Relaxed crystal structures

HeTi8 (P3m1), no spin, relaxed in r2SCAN:
{"group": "P3m1", "cell": {"a": 5.913, "c": 4.84}, "sites": [["Ti", "3d", 0.1809, 0.8191, 0.25], ["Ti", "1c", "2/3", "1/3", 0.1689], ["Ti", "3d", 0.8188, 0.1812, 0.6712], ["Ti", "1b", "1/3", "2/3", 0.75], ["He", "1a", 0, 0, 0.1035]]}

Zr3Nb2Al3 (P63/mcm), relaxed in r2SCAN:
{"group": "P6_3/mcm", "cell": {"a": 8.14, "c": 5.392}, "sites": [["Nb", "4d", "1/3", "2/3", 0], ["Zr", "6g", 0.2444, 0, 0.25], ["Al", "6g", 0.5976, 0, 0.25]]}

Ti3Nb2Ga3 (P63/mcm), relaxed in r2SCAN:
{"group": "P6_3/mcm", "cell": {"a": 7.656, "c": 5.33}, "sites": [["Nb", "4d", "1/3", "2/3", 0], ["Ti", "6g", 0.2479, 0, 0.25], ["Ga", "6g", 0.6126, 0, 0.25]]}

Nb4Ni7Al4 (P-43m), relaxed in r2SCAN:
{"group": "P-43m", "cell": {"a": 5.9}, "sites": [["Ni", "1b", 0.5, 0.5, 0.5], ["Ni", "3c", 0, 0.5, 0.5], ["Ni", "3d", 0.5, 0, 0], ["Nb", "4e", 0.2386, 0.2386, 0.2386], ["Al", "4e", 0.7457, 0.7457, 0.7457]]}

Ti3Nb2Sn3 (P63/mcm), relaxed in r2SCAN:
{"group": "P6_3/mcm", "cell": {"a": 8.126, "c": 5.51}, "sites": [["Nb", "4d", "1/3", "2/3", 0], ["Ti", "6g", 0.2612, 0, 0.25], ["Sn", "6g", 0.6192, 0, 0.25]]}

Ti3Nb2Sn3 (P63/mcm), relaxed in LDA:
{"group": "P6_3/mcm", "cell": {"a": 7.996, "c": 5.423}, "sites": [["Nb", "4d", "1/3", "2/3", 0], ["Ti", "6g", 0.2623, 0, 0.25], ["Sn", "6g", 0.6201, 0, 0.25]]}

Ti3Nb2Ge3 (P63/mcm), relaxed in LDA:
{"group": "P6_3/mcm", "cell": {"a": 7.525, "c": 5.223}, "sites": [["Nb", "4d", "1/3", "2/3", 0], ["Ti", "6g", 0.2601, 0, 0.25], ["Ge", "6g", 0.6197, 0, 0.25]]}

Ti6Nb4Al3Sn3 (P-62m), relaxed in r2SCAN:
{"group": "P-62m", "cell": {"a": 7.97, "c": 5.388}, "sites": [["Nb", "4h", "1/3", "2/3", 0.259], ["Ti", "3f", 0.2468, 0, 0], ["Sn", "3f", 0.6068, 0, 0], ["Ti", "3g", 0.7513, 0, 0.5], ["Al", "3g", 0.3883, 0, 0.5]]}

TiNb4Ge3 (I4/mcm), relaxed in r2SCAN:
{"group": "I4/mcm", "cell": {"a": 10.189, "c": 5.056}, "sites": [["Ti", "4b", 0, 0.5, 0.25], ["Nb", "16k", 0.0785, 0.221, 0], ["Ge", "4a", 0, 0, 0.25], ["Ge", "8h", 0.1605, 0.6605, 0]]}

Ti2Nb3Ge3 (P3), relaxed in r2SCAN:
{"group": "P3", "cell": {"a": 7.646, "c": 5.266}, "sites": [["Ti", "1b", "1/3", "2/3", 0.248], ["Nb", "1b", "1/3", "2/3", 0.7525], ["Nb", "1c", "2/3", "1/3", 0.2482], ["Nb", "1c", "2/3", "1/3", 0.7529], ["Ti", "3d", 0.2582, 0.0016, 0.9938], ["Ge", "3d", 0.6149, -0.0033, 0.0053], ["Nb", "3d", 0.7566, 0.0011, 0.5063], ["Ge", "3d", 0.3928, -0.0027, 0.4959]]}

Ti2Nb3Ge3 (P3), relaxed in LDA:
{"group": "P3", "cell": {"a": 7.533, "c": 5.18}, "sites": [["Ti", "1b", "1/3", "2/3", 0.248], ["Nb", "1b", "1/3", "2/3", 0.7546], ["Nb", "1c", "2/3", "1/3", 0.2474], ["Nb", "1c", "2/3", "1/3", 0.7533], ["Ti", "3d", 0.2622, 0.0015, 0.9942], ["Ge", "3d", 0.6166, -0.0033, 0.0058], ["Nb", "3d", 0.7701, 0.0012, 0.507], ["Ge", "3d", 0.3971, -0.0032, 0.4958]]}

Ti3Nb2Ge3 (Cm), relaxed in r2SCAN:
{"group": "Cm", "cell": {"a": 7.588, "b": 13.238, "c": 5.241, "beta": 89.77}, "sites": [["Ti", "4b", 0, 0.334, 0.25], ["Nb", "4b", -0.0008, 0.3324, 0.7513], ["Ti", "2a", 0.2479, 0, 0.9902], ["Ti", "4b", 0.873, 0.1268, 0.9866], ["Ge", "2a", 0.6135, 0, 0.0047], ["Ge", "4b", 0.6933, 0.3065, 0.0144], ["Ti", "2a", 0.751, 0, 0.5062], ["Nb", "4b", 0.1292, 0.1278, 0.5178], ["Ge", "2a", 0.3943, 0, 0.4935], ["Ge", "4b", 0.8051, 0.1923, 0.4894]]}

Ti3Nb2Ge3 (C2/m), relaxed in r2SCAN:
{"group": "C2/m", "cell": {"a": 7.616, "b": 13.141, "c": 5.251, "beta": 91.7}, "sites": [["Nb", "4g", 0, 0.337, 0], ["Ti", "4h", 0, 0.3316, 0.5], ["Nb", "4i", 0.2515, 0, 0.2112], ["Ti", "8j", 0.8771, 0.1242, 0.2503], ["Ge", "4i", 0.6148, 0, 0.2775], ["Ge", "8j", 0.6939, 0.3034, 0.2513]]}

Ti3Nb2Ge3 (P3), relaxed in r2SCAN:
{"group": "P3", "cell": {"a": 7.61, "c": 5.209}, "sites": [["Ti", "1b", "1/3", "2/3", 0.2492], ["Ti", "1b", "1/3", "2/3", 0.7518], ["Ti", "1c", "2/3", "1/3", 0.248], ["Nb", "1c", "2/3", "1/3", 0.7514], ["Ti", "3d", 0.2526, 0.0013, 0.9937], ["Ge", "3d", 0.6099, -0.0031, 0.0054], ["Nb", "3d", 0.7533, 0.0009, 0.5067], ["Ge", "3d", 0.393, -0.0026, 0.4952]]}
